Relaxed structures from a DFT study of interstitial Mg at the perfect basal screw dislocation in GaN (P63mc)

They can include metastable forms and reference structures, such as a clean host or a free molecule. Learned potentials proposed many of the starting structures, and made any amorphous part.

The defect in the perfect supercell (Ga288MgN288, charge +2), relaxed in r2SCAN:
577
Lattice="16.5425 -15.5511 0 16.5425 15.5511 0 0 0 12.7345" pbc="T T T"
Ga 14.701 -12.96 -0.001
N 14.71 -11.013 0.002
N 20.218 -11.001 0
Ga 12.868 -10.371 0.001
N 12.872 -8.42 0.001
N 18.381 -8.412 0
N 23.89 -8.416 -0.001
Ga 9.2 -7.786 0.001
Ga 14.707 -7.774 0
Ga 20.218 -7.769 0
N 9.196 -5.829 0.001
N 14.709 -5.824 0.001
N 20.218 -5.821 0
N 25.726 -5.827 -0.001
Ga 12.873 -5.187 0.001
Ga 18.381 -5.18 0
Ga 23.888 -5.185 0
N 7.349 -3.238 0.002
N 12.87 -3.235 0.001
N 18.38 -3.229 0.001
N 23.888 -3.233 0
Ga 9.205 -2.601 0.001
Ga 14.71 -2.593 0.001
Ga 20.217 -2.59 0.001
Ga 25.722 -2.596 -0.001
N 3.66 -0.685 0.026
N 31.251 -0.652 0.001
N 14.706 -0.64 0
N 20.218 -0.637 0.001
N 25.732 -0.643 0
Ga 12.871 -0.004 0
Ga 18.381 0.001 0.001
Ga 23.892 -0.003 0.001
Ga 29.397 -0.003 0.001
N 7.351 1.948 -0.001
N 12.865 1.95 0
N 29.413 1.945 0.002
N 18.381 1.956 0.001
N 23.896 1.951 0.001
Ga 14.704 2.588 0
Ga 20.218 2.59 0.001
Ga 25.733 2.586 0.001
N 9.186 4.54 0
N 14.701 4.545 0
N 20.218 4.55 0.001
N 25.737 4.539 0.001
Ga 12.859 5.173 0
Ga 18.38 5.18 0
Ga 23.9 5.174 0.002
N 12.855 7.127 -0.001
N 18.381 7.146 0.002
N 23.901 7.131 0.004
Ga 9.185 7.772 -0.001
Ga 18.378 10.349 -0.001
N 18.404 12.358 0.041
N 15.633 -13.615 1.592
Ga 17.45 -12.935 1.592
N 11.952 -11.013 1.592
N 17.463 -11.001 1.592
Ga 15.621 -10.36 1.592
Ga 21.139 -10.356 1.592
N 10.116 -8.42 1.592
N 15.626 -8.414 1.592
N 21.135 -8.412 1.592
Ga 11.955 -7.781 1.592
Ga 17.462 -7.769 1.592
Ga 22.974 -7.773 1.592
N 6.432 -5.817 1.592
N 11.953 -5.828 1.592
N 17.464 -5.821 1.592
N 22.972 -5.824 1.592
Ga 10.12 -5.193 1.592
Ga 15.627 -5.182 1.592
Ga 21.135 -5.181 1.592
Ga 26.639 -5.19 1.592
N 4.553 -3.195 1.592
N 10.113 -3.238 1.592
N 15.626 -3.231 1.592
N 21.135 -3.23 1.592
N 26.639 -3.237 1.592
Ga 6.449 -2.591 1.592
Ga 11.956 -2.596 1.592
Ga 17.463 -2.59 1.592
Ga 22.971 -2.592 1.592
Ga 28.467 -2.601 1.592
Mg 2.753 -1.619 1.592
N 0.947 -0.684 1.592
N 6.467 -0.641 1.592
N 11.95 -0.644 1.592
N 17.462 -0.637 1.592
N 22.975 -0.639 1.592
N 28.489 -0.648 1.592
Ga 10.12 -0.004 1.592
Ga 15.626 -0.001 1.592
Ga 21.136 0 1.592
Ga 26.645 -0.005 1.592
Ga 32.15 -0.006 1.592
Ga 4.708 0.082 1.592
N 10.106 1.946 1.592
N 26.655 1.947 1.592
N 4.601 1.98 1.592
N 15.623 1.954 1.592
N 21.138 1.955 1.592
Ga 6.459 2.616 1.592
Ga 11.948 2.586 1.592
Ga 17.461 2.591 1.592
Ga 22.976 2.587 1.592
Ga 28.488 2.588 1.592
N 11.941 4.538 1.592
N 22.976 4.544 1.592
N 6.434 4.552 1.592
N 17.46 4.55 1.592
Ga 10.105 5.18 1.592
Ga 15.619 5.178 1.592
Ga 21.14 5.18 1.592
Ga 26.656 5.177 1.592
N 10.101 7.131 1.592
N 15.618 7.14 1.592
N 21.139 7.145 1.592
Ga 11.938 7.764 1.592
Ga 17.455 7.767 1.592
Ga 22.983 7.766 1.592
N 11.938 9.72 1.592
N 17.446 9.748 1.592
Ga 15.566 10.292 1.592
Ga 21.145 10.348 1.592
N 15.483 12.257 1.592
Ga 17.233 12.806 1.592
N 18.404 12.358 3.143
N 18.377 -13.57 3.19
Ga 14.701 -12.96 3.185
N 14.71 -11.013 3.183
N 20.218 -11.001 3.184
Ga 12.868 -10.371 3.184
Ga 18.38 -10.355 3.186
N 12.872 -8.42 3.184
N 18.381 -8.412 3.184
N 23.89 -8.416 3.185
Ga 9.2 -7.786 3.184
Ga 14.707 -7.774 3.184
Ga 20.218 -7.769 3.185
N 9.196 -5.829 3.183
N 14.709 -5.824 3.184
N 20.218 -5.821 3.184
N 25.726 -5.827 3.185
Ga 7.366 -5.199 3.186
Ga 12.873 -5.187 3.184
Ga 18.381 -5.18 3.184
Ga 23.888 -5.185 3.185
N 7.349 -3.238 3.182
N 12.87 -3.235 3.183
N 18.38 -3.229 3.184
N 23.888 -3.233 3.184
N 29.375 -3.244 3.193
Ga 9.205 -2.601 3.183
Ga 14.709 -2.593 3.184
Ga 20.217 -2.59 3.184
Ga 25.722 -2.596 3.186
N 3.66 -0.685 3.158
N 31.251 -0.652 3.184
N 9.199 -0.649 3.186
N 14.706 -0.64 3.184
N 20.218 -0.637 3.184
N 25.732 -0.643 3.184
Ga 7.381 0.002 3.196
Ga 12.871 -0.004 3.184
Ga 18.381 0.001 3.184
Ga 23.892 -0.003 3.184
Ga 29.397 -0.004 3.184
N 7.351 1.948 3.185
N 12.865 1.95 3.184
N 29.413 1.945 3.183
N 18.381 1.956 3.183
N 23.896 1.951 3.184
Ga 3.681 2.616 3.193
Ga 9.197 2.591 3.186
Ga 14.704 2.588 3.184
Ga 20.218 2.59 3.183
Ga 25.733 2.586 3.184
N 9.186 4.54 3.184
N 14.701 4.545 3.184
N 20.218 4.55 3.183
N 25.737 4.539 3.184
Ga 7.353 5.188 3.188
Ga 12.859 5.173 3.184
Ga 18.38 5.18 3.184
Ga 23.9 5.174 3.183
N 12.855 7.127 3.185
N 18.381 7.146 3.183
N 23.901 7.131 3.18
Ga 9.185 7.772 3.185
Ga 14.69 7.752 3.192
Ga 20.221 7.765 3.186
N 14.684 9.708 3.198
N 20.224 9.746 3.192
Ga 18.378 10.349 3.185
Ga 12.842 10.351 3.19
Ga 14.642 12.951 3.217
Ga 1.78 0.083 3.279
Ga 3.791 -2.746 3.372
N 15.624 -13.603 4.777
Ga 17.448 -12.934 4.796
N 11.953 -11.013 4.775
N 17.462 -10.999 4.778
Ga 15.62 -10.361 4.777
Ga 21.139 -10.359 4.779
N 10.116 -8.422 4.775
N 15.626 -8.415 4.775
N 21.135 -8.414 4.776
Ga 11.954 -7.782 4.776
Ga 17.462 -7.771 4.777
Ga 22.973 -7.773 4.777
N 6.457 -5.845 4.78
N 11.955 -5.829 4.775
N 17.464 -5.822 4.776
N 22.972 -5.824 4.776
Ga 10.121 -5.194 4.776
Ga 15.627 -5.183 4.776
Ga 21.135 -5.181 4.776
Ga 26.639 -5.191 4.779
N 10.115 -3.239 4.774
N 15.626 -3.231 4.775
N 21.134 -3.23 4.776
N 26.638 -3.237 4.78
Ga 6.497 -2.601 4.802
Ga 11.958 -2.597 4.775
Ga 17.463 -2.59 4.775
Ga 22.971 -2.593 4.776
Ga 28.466 -2.599 4.786
N 6.431 -0.653 4.771
N 0.901 -0.642 4.802
N 11.951 -0.644 4.776
N 17.462 -0.637 4.775
N 22.974 -0.64 4.775
N 28.489 -0.646 4.776
Ga 4.604 -0.006 4.783
Ga 10.121 -0.005 4.779
Ga 15.626 -0.001 4.776
Ga 21.136 -0.001 4.775
Ga 26.646 -0.005 4.776
Ga 32.138 0.002 4.79
N 4.59 1.936 4.769
N 10.107 1.946 4.777
N 26.655 1.947 4.775
N 15.623 1.953 4.775
N 21.138 1.954 4.775
Ga 6.436 2.592 4.777
Ga 11.948 2.586 4.777
Ga 17.461 2.588 4.775
Ga 22.976 2.587 4.775
Ga 28.489 2.587 4.776
N 6.428 4.538 4.775
N 11.942 4.539 4.777
N 17.46 4.546 4.774
N 22.978 4.543 4.775
Ga 10.106 5.179 4.777
Ga 15.621 5.175 4.777
Ga 21.14 5.175 4.775
Ga 26.656 5.176 4.775
N 10.101 7.13 4.777
N 15.623 7.133 4.778
N 21.142 7.138 4.775
Ga 22.993 7.749 4.778
Ga 11.937 7.765 4.779
Ga 17.457 7.766 4.777
N 11.935 9.719 4.781
N 17.461 9.735 4.771
Ga 21.168 10.289 4.814
Ga 15.612 10.353 4.778
N 15.626 12.313 4.768
Ga 17.453 12.959 4.782
N 4.668 -3.296 4.885
N 18.381 -13.603 6.368
Ga 14.698 -12.959 6.371
N 14.708 -11.011 6.368
N 20.218 -11.013 6.366
Ga 12.868 -10.371 6.368
Ga 18.383 -10.359 6.371
N 12.872 -8.42 6.367
N 18.381 -8.414 6.368
N 23.889 -8.42 6.368
Ga 9.202 -7.789 6.369
Ga 14.708 -7.775 6.368
Ga 20.218 -7.771 6.369
N 9.205 -5.834 6.37
N 14.71 -5.825 6.367
N 20.218 -5.822 6.368
N 25.725 -5.829 6.37
Ga 7.375 -5.204 6.375
Ga 12.875 -5.188 6.367
Ga 18.381 -5.181 6.368
Ga 23.888 -5.185 6.369
N 7.383 -3.247 6.381
N 12.873 -3.235 6.365
N 18.38 -3.229 6.367
N 23.888 -3.233 6.369
N 29.406 -3.239 6.367
Ga 3.677 -2.601 6.411
Ga 9.219 -2.6 6.374
Ga 14.711 -2.593 6.367
Ga 20.216 -2.59 6.367
Ga 25.722 -2.596 6.371
N 3.674 -0.652 6.363
N 9.191 -0.647 6.367
N 14.707 -0.64 6.367
N 20.218 -0.637 6.367
N 25.731 -0.644 6.367
N 31.24 -0.65 6.372
Ga 1.836 0.003 6.388
Ga 7.361 -0.004 6.372
Ga 12.872 -0.004 6.368
Ga 18.381 -0.001 6.367
Ga 23.891 -0.004 6.367
Ga 29.397 -0.005 6.371
N 7.348 1.944 6.367
N 12.865 1.949 6.368
N 23.896 1.95 6.367
N 29.41 1.945 6.368
N 18.38 1.954 6.367
Ga 3.676 2.593 6.369
Ga 9.192 2.588 6.368
Ga 14.704 2.587 6.368
Ga 20.218 2.587 6.367
Ga 25.734 2.584 6.367
N 9.185 4.538 6.368
N 14.701 4.542 6.368
N 20.218 4.544 6.366
N 25.739 4.537 6.367
Ga 7.35 5.182 6.368
Ga 12.862 5.176 6.368
Ga 18.378 5.173 6.368
Ga 23.901 5.17 6.369
N 12.862 7.131 6.368
N 18.377 7.133 6.367
N 23.905 7.125 6.37
Ga 20.217 7.747 6.375
Ga 9.184 7.77 6.369
Ga 14.697 7.765 6.369
N 14.7 9.723 6.368
N 20.214 9.704 6.38
Ga 18.38 10.35 6.371
Ga 12.856 10.357 6.369
N 18.386 12.312 6.36
Ga 14.695 12.949 6.372
N 15.625 -13.605 7.959
Ga 17.457 -12.954 7.959
N 11.953 -11.014 7.96
N 17.464 -11.009 7.96
Ga 15.624 -10.365 7.96
Ga 21.138 -10.366 7.959
N 10.119 -8.424 7.96
N 15.626 -8.417 7.96
N 21.134 -8.419 7.959
Ga 11.956 -7.782 7.96
Ga 17.462 -7.771 7.959
Ga 22.972 -7.777 7.959
N 6.441 -5.836 7.959
N 11.96 -5.83 7.959
N 17.464 -5.822 7.96
N 22.97 -5.826 7.959
Ga 10.128 -5.195 7.959
Ga 15.627 -5.183 7.959
Ga 21.134 -5.181 7.959
Ga 26.643 -5.191 7.959
N 4.612 -3.251 7.959
N 10.13 -3.241 7.959
N 15.626 -3.231 7.959
N 21.133 -3.23 7.959
N 26.648 -3.237 7.959
Ga 6.454 -2.605 7.959
Ga 11.965 -2.596 7.959
Ga 17.463 -2.591 7.959
Ga 22.969 -2.593 7.959
Ga 28.481 -2.601 7.96
N 0.915 -0.652 7.959
N 6.433 -0.652 7.959
N 11.95 -0.643 7.959
N 17.463 -0.638 7.959
N 22.974 -0.64 7.96
N 28.485 -0.648 7.96
Ga 4.605 -0.001 7.959
Ga 10.116 -0.004 7.959
Ga 15.626 -0.002 7.959
Ga 21.136 -0.002 7.959
Ga 26.645 -0.006 7.96
Ga 32.157 -0.003 7.959
N 4.593 1.943 7.959
N 10.106 1.947 7.959
N 26.653 1.946 7.96
N 15.622 1.952 7.959
N 21.137 1.953 7.959
Ga 6.435 2.591 7.959
Ga 11.947 2.587 7.959
Ga 17.46 2.587 7.959
Ga 22.977 2.583 7.96
Ga 28.487 2.587 7.96
N 6.429 4.537 7.959
N 11.943 4.539 7.959
N 17.459 4.543 7.959
N 22.98 4.537 7.96
Ga 10.106 5.178 7.959
Ga 15.62 5.176 7.959
Ga 21.142 5.167 7.959
Ga 26.657 5.174 7.96
N 10.104 7.13 7.959
N 15.62 7.133 7.959
N 21.144 7.123 7.959
Ga 11.94 7.767 7.959
Ga 17.456 7.763 7.959
Ga 22.984 7.756 7.959
N 11.942 9.721 7.959
N 17.459 9.724 7.959
Ga 21.149 10.341 7.959
Ga 15.616 10.354 7.959
N 15.624 12.311 7.959
Ga 17.453 12.947 7.959
Ga 14.698 -12.959 9.548
Ga 18.383 -10.359 9.548
N 9.205 -5.834 9.549
N 25.725 -5.829 9.549
Ga 7.376 -5.204 9.544
Ga 23.888 -5.185 9.55
N 7.383 -3.247 9.537
N 23.888 -3.233 9.55
Ga 3.677 -2.601 9.507
Ga 9.219 -2.6 9.545
Ga 25.722 -2.596 9.548
N 31.239 -0.65 9.547
Ga 1.836 0.003 9.531
Ga 7.361 -0.004 9.547
Ga 29.397 -0.005 9.548
Ga 3.676 2.593 9.549
N 23.905 7.125 9.549
Ga 20.217 7.747 9.544
Ga 9.184 7.771 9.55
Ga 14.697 7.765 9.55
N 20.214 9.704 9.538
Ga 18.38 10.35 9.548
Ga 14.695 12.949 9.547
N 18.381 -13.603 9.551
N 14.708 -11.011 9.551
N 20.218 -11.013 9.553
Ga 12.868 -10.371 9.551
N 12.872 -8.42 9.552
N 18.381 -8.414 9.551
N 23.889 -8.42 9.551
Ga 9.202 -7.789 9.55
Ga 14.708 -7.775 9.551
Ga 20.218 -7.771 9.55
N 14.71 -5.825 9.552
N 20.218 -5.822 9.551
Ga 12.875 -5.188 9.552
Ga 18.381 -5.181 9.551
N 12.873 -3.235 9.553
N 18.38 -3.23 9.552
N 29.406 -3.239 9.552
Ga 14.711 -2.593 9.552
Ga 20.216 -2.59 9.551
N 3.674 -0.652 9.555
N 9.191 -0.647 9.551
N 14.707 -0.64 9.551
N 20.218 -0.637 9.552
N 25.731 -0.644 9.552
Ga 12.872 -0.004 9.55
Ga 18.381 -0.001 9.552
Ga 23.891 -0.004 9.552
N 7.348 1.944 9.552
N 12.865 1.949 9.55
N 23.896 1.95 9.552
N 29.41 1.945 9.551
N 18.38 1.954 9.552
Ga 9.192 2.588 9.551
Ga 14.704 2.587 9.551
Ga 20.218 2.587 9.552
Ga 25.734 2.584 9.552
N 9.185 4.538 9.551
N 14.701 4.542 9.551
N 20.218 4.544 9.553
N 25.739 4.537 9.552
Ga 7.35 5.182 9.55
Ga 12.862 5.176 9.55
Ga 18.378 5.173 9.551
Ga 23.901 5.17 9.55
N 12.862 7.131 9.551
N 18.377 7.133 9.552
N 14.7 9.723 9.551
Ga 12.856 10.357 9.55
N 18.386 12.313 9.559
N 4.668 -3.296 11.033
N 15.624 -13.603 11.142
Ga 17.448 -12.934 11.123
N 11.953 -11.013 11.144
N 17.462 -10.999 11.141
Ga 15.62 -10.361 11.142
Ga 21.139 -10.359 11.139
N 10.116 -8.422 11.144
N 15.626 -8.415 11.144
N 21.135 -8.414 11.143
Ga 11.954 -7.781 11.143
Ga 17.462 -7.771 11.142
Ga 22.973 -7.773 11.142
N 6.457 -5.845 11.138
N 11.955 -5.829 11.144
N 17.464 -5.822 11.143
N 22.972 -5.824 11.142
Ga 10.121 -5.194 11.143
Ga 15.627 -5.183 11.143
Ga 21.135 -5.181 11.143
Ga 26.639 -5.191 11.14
N 10.115 -3.239 11.145
N 15.626 -3.231 11.144
N 21.134 -3.23 11.143
N 26.638 -3.237 11.139
Ga 6.497 -2.601 11.117
Ga 11.958 -2.597 11.144
Ga 17.463 -2.59 11.143
Ga 22.971 -2.593 11.143
Ga 28.466 -2.599 11.133
N 6.431 -0.653 11.147
N 0.901 -0.641 11.116
N 11.951 -0.644 11.142
N 17.462 -0.637 11.143
N 22.974 -0.64 11.143
N 28.489 -0.646 11.143
Ga 4.604 -0.006 11.135
Ga 10.121 -0.005 11.139
Ga 15.626 -0.001 11.143
Ga 21.136 -0.001 11.144
Ga 26.646 -0.005 11.143
Ga 32.138 0.003 11.129
N 4.59 1.936 11.15
N 10.107 1.946 11.142
N 26.654 1.947 11.144
N 15.623 1.953 11.143
N 21.138 1.954 11.144
Ga 6.436 2.592 11.141
Ga 11.948 2.586 11.142
Ga 17.461 2.589 11.144
Ga 22.976 2.587 11.143
Ga 28.489 2.587 11.143
N 6.428 4.538 11.143
N 11.942 4.539 11.142
N 17.46 4.546 11.145
N 22.978 4.543 11.144
Ga 10.106 5.179 11.141
Ga 15.621 5.175 11.141
Ga 21.14 5.175 11.143
Ga 26.656 5.176 11.144
N 10.101 7.13 11.142
N 15.623 7.133 11.14
N 21.142 7.138 11.143
Ga 22.993 7.749 11.141
Ga 11.937 7.765 11.14
Ga 17.457 7.766 11.142
N 11.935 9.719 11.138
N 17.461 9.735 11.148
Ga 21.168 10.29 11.104
Ga 15.612 10.353 11.141
Ga 17.453 12.959 11.137
N 15.626 12.313 11.151
Ga 3.791 -2.746 12.546
Ga 1.78 0.083 12.64
N 18.377 -13.57 12.729
Ga 18.38 -10.355 12.733
Ga 7.366 -5.199 12.733
N 29.375 -3.244 12.726
N 9.199 -0.649 12.732
Ga 7.381 0.002 12.722
Ga 3.681 2.616 12.726
Ga 9.197 2.591 12.733
Ga 7.353 5.188 12.731
Ga 14.69 7.752 12.726
Ga 20.221 7.765 12.733
N 14.684 9.708 12.72
N 20.224 9.746 12.726
Ga 12.842 10.351 12.729
Ga 14.642 12.951 12.701
